Relaxed point defects in WNa2O4 (Fd-3m)

Each is one defect in a periodic cell, named by the atoms that it adds and removes. Nearby atoms may have rearranged, and its site needn't be the most stable one. Unless it was free, the lattice is the bulk crystal's, which may come from another functional.

One interstitial H atom (HNa24O48W12, atomic moments summing to 0.8 μB), loosely relaxed in r2SCAN:
85
Lattice="-9.0888 -4.5444 4.5444 -4.5444 4.5444 9.0888 -4.5444 9.0888 -4.5444" pbc="T T T"
O -6.924 6.695 -2.376
Na -4.549 6.746 -2.273
Na -6.808 9.059 -2.274
O -4.633 2.364 -0.098
O -6.708 4.43 -0.11
O -9.219 6.907 -0.069
Na -2.197 2.259 0.013
O -11.466 4.514 -0.016
Na -9.107 4.528 -0.02
Na -6.819 6.799 -0.004
O -4.432 6.682 0.106
O -6.906 9.17 0.091
W -7.939 1.127 1.131
W -12.529 5.447 1.088
W -7.924 10.213 1.128
H -12.489 7.663 2.1
O -8.972 0.095 2.163
O -6.909 2.17 2.161
O -13.553 4.485 2.195
O -4.431 4.624 2.173
O -11.787 6.953 2.167
O -8.937 9.179 2.185
Na -11.339 -0.013 2.28
Na -4.54 2.25 2.271
Na -6.817 4.543 2.255
Na -9.094 6.822 2.274
O -4.628 -0.128 2.39
O -11.253 2.364 2.363
O -2.173 2.357 2.391
O -9.201 4.466 2.356
O -6.705 6.905 2.373
W -5.684 -1.133 3.428
W -10.236 3.423 3.387
W -5.669 7.935 3.409
O -6.686 -0.054 4.449
O -9.199 2.392 4.417
O -11.263 4.453 4.435
O -6.705 8.965 4.446
O -9.205 11.44 4.406
Na -9.052 -0.018 4.52
Na -6.822 2.308 4.513
Na -13.627 4.503 4.544
Na -4.552 4.549 4.54
O -13.778 6.898 4.474
O -6.924 4.655 4.626
O -9.001 6.711 4.636
Na -11.382 6.821 4.55
Na -9.065 9.067 4.564
O -11.447 9.19 4.627
O -8.903 -2.358 4.673
O -11.439 0.082 4.658
O -4.427 2.158 4.654
W -12.483 1.112 5.685
W -7.957 5.681 5.668
W -12.491 10.216 5.663
O -11.448 2.149 6.717
O -8.987 4.646 6.704
O -15.975 6.704 6.693
O -6.92 6.708 6.702
O -13.525 9.176 6.686
Na -6.64 0.219 6.829
Na -9.092 2.273 6.799
Na -11.351 4.535 6.809
Na -13.62 6.801 6.833
O -9.121 -0.171 6.929
O -6.723 2.454 6.895
O -13.724 4.426 6.921
O -4.633 4.459 6.896
O -11.249 6.906 6.919
O -9.175 8.962 6.918
W -5.665 3.444 7.947
W -10.232 -1.154 7.964
W -10.213 7.936 7.955
O -11.26 -0.092 8.967
O -13.722 2.364 8.989
O -6.704 4.459 8.993
Na -11.356 2.283 9.096
Na -9.068 4.541 9.084
Na -15.897 6.765 9.063
O -8.977 2.162 9.171
O -11.445 4.643 9.185
O -13.52 6.699 9.185
Na -11.352 -0.008 11.328
Na -13.606 2.262 11.406
O -11.25 2.389 11.464

One interstitial H atom (HNa52O104W26, charge +1), loosely relaxed in r2SCAN:
183
Lattice="13.6332 4.5444 0 4.5444 0 13.6332 0 -13.6332 4.5444" pbc="T T T"
W 10.221 1.124 1.131
O 4.641 -4.432 2.17
O 6.704 -2.364 2.169
O 9.186 0.09 2.163
O 11.257 2.151 2.171
Na 2.276 -4.546 2.251
Na 9.087 -2.273 2.257
O 2.358 -2.144 2.345
O 4.383 -0.038 2.336
Na 6.807 -0.003 2.261
Na 13.613 2.211 2.27
O 11.467 -2.189 2.38
O 13.533 -0.125 2.37
W 7.942 -5.672 3.406
W 12.499 -1.153 3.407
W 3.383 -1.102 3.378
O 11.456 -9.202 4.438
O 8.968 -6.71 4.445
O 6.911 -4.635 4.439
O 13.535 -2.188 4.445
O 4.429 -2.116 4.416
O 2.33 -0.062 4.39
O 11.467 -0.12 4.438
O 8.988 2.373 4.435
Na 6.818 -11.351 4.547
O 4.403 -11.257 4.483
O 2.351 -9.191 4.478
Na 9.081 -9.094 4.529
Na 2.266 -6.782 4.507
Na 11.286 -6.833 4.516
Na 4.541 -4.515 4.544
Na 13.635 -4.514 4.487
Na 6.825 -2.266 4.536
Na 9.086 -0.009 4.534
Na 11.349 2.254 4.549
O 6.725 -8.971 4.635
O 13.65 -7.034 4.578
O 2.169 -4.431 4.624
O 6.705 0.105 4.632
O 13.73 2.164 4.626
O 4.641 -6.916 4.666
O 11.294 -4.479 4.673
O 9.223 -2.399 4.65
W 1.058 -12.531 5.631
W 5.709 -7.934 5.678
W 10.251 -3.432 5.689
W 5.674 1.142 5.663
W 14.771 1.141 5.665
O 1.899 -11.237 6.728
O 4.702 -8.979 6.731
O 13.697 -9.026 6.656
O 6.736 -6.892 6.706
O 9.214 -4.456 6.727
O 2.173 -2.367 6.692
O 11.303 -2.41 6.719
O 4.636 0.113 6.698
O 13.743 0.105 6.701
Na 4.595 -11.319 6.829
H 1.143 -10.478 6.82
Na 11.302 -9.145 6.811
Na 2.474 -8.817 6.826
Na 9.072 -6.826 6.811
Na 6.826 -4.522 6.811
Na 4.559 -2.241 6.81
Na 13.648 -2.236 6.793
Na 2.269 -0.004 6.81
Na 11.365 -0.005 6.813
Na 9.09 2.273 6.815
O 6.919 -11.262 6.919
O 8.975 -9.191 6.909
O 11.473 -6.766 6.935
O 2.369 -6.609 6.887
O 13.747 -4.916 6.901
O 4.463 -4.589 6.925
O 6.933 -2.162 6.903
O 8.999 -0.103 6.906
O 11.464 2.369 6.916
W 3.419 -5.619 7.949
W 7.964 -1.132 7.94
W 7.953 -10.227 7.951
W 12.512 -5.757 7.97
O 11.522 -4.638 8.934
O 6.92 -9.193 8.983
O 13.48 -6.803 9.029
O 4.431 -6.698 8.959
O 8.999 -2.168 8.972
O 6.927 -0.096 8.97
O 16.023 -0.059 8.997
O 13.53 2.373 8.987
Na 13.605 -9.151 9.122
Na 4.571 -9.091 9.113
Na 6.82 -6.811 9.09
Na 9.074 -4.533 9.095
O 13.749 -2.395 9.144
Na 11.368 -2.251 9.087
Na 4.546 0.008 9.078
Na 13.637 0.008 9.081
Na 15.908 2.291 9.084
O 4.635 -11.457 9.173
Na 2.294 -11.352 9.177
O 2.18 -8.998 9.155
O 11.246 -8.998 9.181
O 9.202 -6.912 9.179
O 6.714 -4.432 9.186
O 4.655 -2.36 9.19
O 11.256 0.111 9.193
W 10.225 -7.955 10.219
W 5.685 -3.396 10.222
W 14.777 -3.419 10.195
W 10.22 1.144 10.225
O 6.709 -11.461 11.241
O 11.259 -6.916 11.244
O 13.743 -4.457 11.222
O 15.804 -2.385 11.233
O 9.187 -8.983 11.255
O 4.652 -4.429 11.257
O 6.723 -2.361 11.253
Na 6.825 0.004 11.324
O 9.183 0.11 11.258
O 11.244 2.176 11.268
Na 6.817 -9.087 11.36
Na 4.548 -6.804 11.356
Na 13.624 -6.845 11.409
Na 11.363 -4.541 11.367
Na 9.097 -2.269 11.352
O 11.47 -2.172 11.446
O 13.538 -0.112 11.447
Na 15.912 0.004 11.364
Na 13.628 2.269 11.356
O 4.429 -9.189 11.456
O 13.532 -9.2 11.463
O 6.922 -6.715 11.452
O 15.997 -6.712 11.471
O 8.989 -4.646 11.458
O 4.446 -0.104 11.464
O 16.007 2.372 11.455
W 3.406 -10.222 12.497
W 12.494 -10.231 12.497
W 7.954 -5.683 12.488
W 12.503 -1.139 12.483
W 17.037 3.407 12.488
O 4.449 -11.257 13.521
O 11.461 -9.193 13.528
O 8.983 -6.714 13.528
O 6.916 -4.649 13.518
O 16.011 -4.65 13.537
O 4.448 -2.159 13.529
O 13.535 -2.175 13.515
O 11.47 -0.103 13.518
Na 6.819 -11.361 13.626
Na 9.092 -9.083 13.634
Na 11.35 -6.819 13.629
Na 4.538 -4.551 13.63
Na 13.636 -4.538 13.626
Na 6.823 -2.301 13.604
Na 15.906 -2.282 13.63
Na 9.129 -0.005 13.605
O 9.182 -11.456 13.74
O 6.718 -8.993 13.731
O 15.802 -8.974 13.73
O 4.649 -6.928 13.728
O 13.724 -6.914 13.741
O 11.256 -4.436 13.739
O 9.184 -2.365 13.734
O 15.804 0.093 13.733
O 13.739 2.167 13.732
O 6.722 0.13 13.761
W 5.682 -7.961 14.761
W 14.762 -7.952 14.767
W 10.219 -3.401 14.768
Na 4.511 -11.366 15.842
O 4.649 -8.997 15.796
O 13.735 -8.988 15.801
O 6.714 -6.93 15.799
O 15.794 -6.918 15.804
Na 11.357 -9.085 15.897
Na 9.089 -6.811 15.91
Na 15.9 -4.55 15.908
O 6.891 -11.256 16.043
O 8.969 -9.194 16.032
O 11.451 -6.706 16.008
O 13.531 -4.644 16.011
W 7.932 -10.22 17.066

One interstitial H atom (HNa52O104W26, charge -1), relaxed in r2SCAN:
183
Lattice="13.6332 4.5444 0 4.5444 0 13.6332 0 -13.6332 4.5444" pbc="T T T"
W 10.228 1.135 1.134
O 4.651 -4.459 2.165
O 6.719 -2.382 2.173
O 9.191 0.105 2.169
O 11.265 2.166 2.167
Na 2.272 -4.543 2.266
Na 9.089 -2.27 2.266
Na 6.813 0.002 2.267
Na 13.657 2.328 2.253
O 2.391 -2.2 2.397
O 11.459 -2.163 2.373
O 4.455 -0.114 2.389
O 13.527 -0.085 2.38
W 7.948 -5.679 3.409
W 3.409 -1.141 3.417
W 12.495 -1.129 3.407
O 4.575 -11.232 4.415
O 11.432 -9.213 4.43
O 2.409 -9.053 4.406
O 8.984 -6.71 4.444
O 6.917 -4.639 4.44
O 13.524 -2.164 4.439
O 11.461 -0.099 4.446
O 8.993 2.369 4.442
H 2.265 -11.356 4.542
Na 9.089 -9.087 4.539
Na 2.279 -6.796 4.535
Na 13.682 -4.589 4.549
Na 4.543 -4.537 4.542
Na 6.817 -2.268 4.547
O 4.449 -2.173 4.45
O 2.387 -0.125 4.478
Na 9.088 -0.003 4.54
Na 11.371 2.282 4.531
Na 11.34 -6.824 4.555
O 2.17 -4.441 4.648
O 9.192 -2.375 4.642
O 6.717 0.098 4.645
O 6.744 -8.966 4.657
O 13.596 -6.951 4.683
O 4.667 -6.887 4.662
O 11.256 -4.435 4.651
O 13.737 2.175 4.65
W 1.202 -12.43 5.617
W 5.684 -7.95 5.68
W 10.222 -3.407 5.683
W 5.684 1.133 5.68
W 14.77 1.139 5.681
O 4.657 -8.98 6.724
O 13.775 -8.943 6.678
O 6.717 -6.92 6.723
O 9.186 -4.443 6.713
O 2.167 -2.375 6.722
O 11.256 -2.37 6.715
O 4.65 0.107 6.723
O 13.737 0.098 6.71
Na 4.505 -11.37 6.777
Na 2.279 -9.133 6.774
Na 11.415 -9.072 6.801
Na 9.08 -6.825 6.821
Na 6.812 -4.554 6.815
Na 4.544 -2.269 6.817
Na 13.636 -2.289 6.812
Na 11.363 -0.002 6.82
Na 9.098 2.267 6.808
O 2.142 -11.498 6.853
O 6.93 -11.258 6.923
O 9.004 -9.199 6.918
O 2.376 -6.713 6.927
O 11.427 -6.703 6.946
O 4.439 -4.643 6.923
O 13.519 -4.641 6.932
O 6.919 -2.175 6.921
O 8.986 -0.108 6.913
O 11.47 2.372 6.906
W 7.963 -10.224 7.953
W 3.409 -5.681 7.957
W 12.49 -5.683 7.961
W 7.957 -1.141 7.952
O 6.927 -9.192 8.989
Na 13.649 -9.068 9.039
O 4.443 -6.714 8.993
O 13.508 -6.702 9.022
O 11.459 -4.641 8.993
O 8.989 -2.176 8.987
O 6.922 -0.11 8.982
O 16.005 -0.104 8.99
O 13.54 2.378 8.973
Na 2.264 -11.368 9.114
Na 4.543 -9.098 9.076
Na 6.812 -6.82 9.091
Na 9.091 -4.548 9.09
Na 11.362 -2.271 9.083
Na 4.547 0.014 9.102
Na 13.63 0.004 9.087
Na 15.914 2.273 9.091
O 4.652 -11.469 9.193
O 2.17 -8.978 9.195
O 11.255 -8.983 9.197
O 9.182 -6.923 9.202
O 6.717 -4.441 9.189
O 4.648 -2.372 9.185
O 13.735 -2.368 9.193
O 11.264 0.097 9.186
W 10.222 -7.953 10.234
W 5.681 -3.406 10.221
W 14.769 -3.404 10.226
W 10.232 1.137 10.218
O 9.205 0.093 11.249
O 11.294 2.158 11.233
O 6.719 -11.46 11.252
O 9.194 -8.989 11.271
O 11.252 -6.917 11.269
O 4.65 -4.441 11.257
O 13.739 -4.439 11.264
O 6.716 -2.377 11.25
O 15.806 -2.37 11.259
Na 13.642 2.282 11.35
Na 6.816 -9.084 11.355
Na 15.898 -9.088 11.371
Na 4.548 -6.813 11.364
Na 13.627 -6.814 11.37
Na 11.364 -4.54 11.359
Na 9.088 -2.26 11.368
Na 6.817 0.042 11.396
Na 15.911 0.006 11.365
O 4.437 -9.191 11.458
O 13.524 -9.188 11.451
O 6.922 -6.713 11.456
O 16.004 -6.715 11.475
O 8.988 -4.644 11.468
O 11.467 -2.172 11.459
O 4.432 -0.109 11.454
O 13.536 -0.1 11.463
O 16.006 2.374 11.456
W 3.406 -10.22 12.502
W 12.498 -10.225 12.488
W 7.953 -5.683 12.497
W 12.5 -1.137 12.493
W 17.038 3.405 12.497
O 4.439 -11.251 13.533
O 11.465 -9.194 13.524
O 8.985 -6.719 13.529
O 6.916 -4.646 13.525
O 16.004 -4.644 13.538
O 4.423 -2.199 13.517
O 13.531 -2.171 13.529
O 11.466 -0.112 13.529
Na 6.828 -11.353 13.609
Na 11.351 -6.825 13.642
Na 4.536 -4.547 13.637
Na 13.634 -4.543 13.636
Na 6.81 -2.291 13.639
Na 15.906 -2.28 13.634
Na 9.044 0.037 13.632
Na 11.381 2.276 13.62
O 9.215 -11.478 13.701
Na 9.071 -9.11 13.686
O 6.701 -8.963 13.703
O 15.796 -8.988 13.734
O 4.64 -6.913 13.731
O 13.729 -6.915 13.736
O 11.262 -4.446 13.733
O 9.198 -2.382 13.74
O 15.801 0.093 13.737
O 13.738 2.166 13.731
O 6.68 -0.032 13.768
W 14.761 -7.953 14.769
W 5.68 -7.946 14.764
W 10.228 -3.416 14.773
O 4.636 -8.974 15.793
O 13.717 -8.979 15.8
O 6.701 -6.886 15.781
O 15.794 -6.921 15.799
O 6.956 -11.228 15.868
Na 11.306 -9.105 15.919
Na 9.069 -6.871 15.925
Na 15.914 -4.548 15.919
Na 4.591 -11.353 15.953
O 8.951 -9.235 16.049
O 11.458 -6.71 16.008
O 13.531 -4.648 16.008
W 7.889 -10.294 17.108
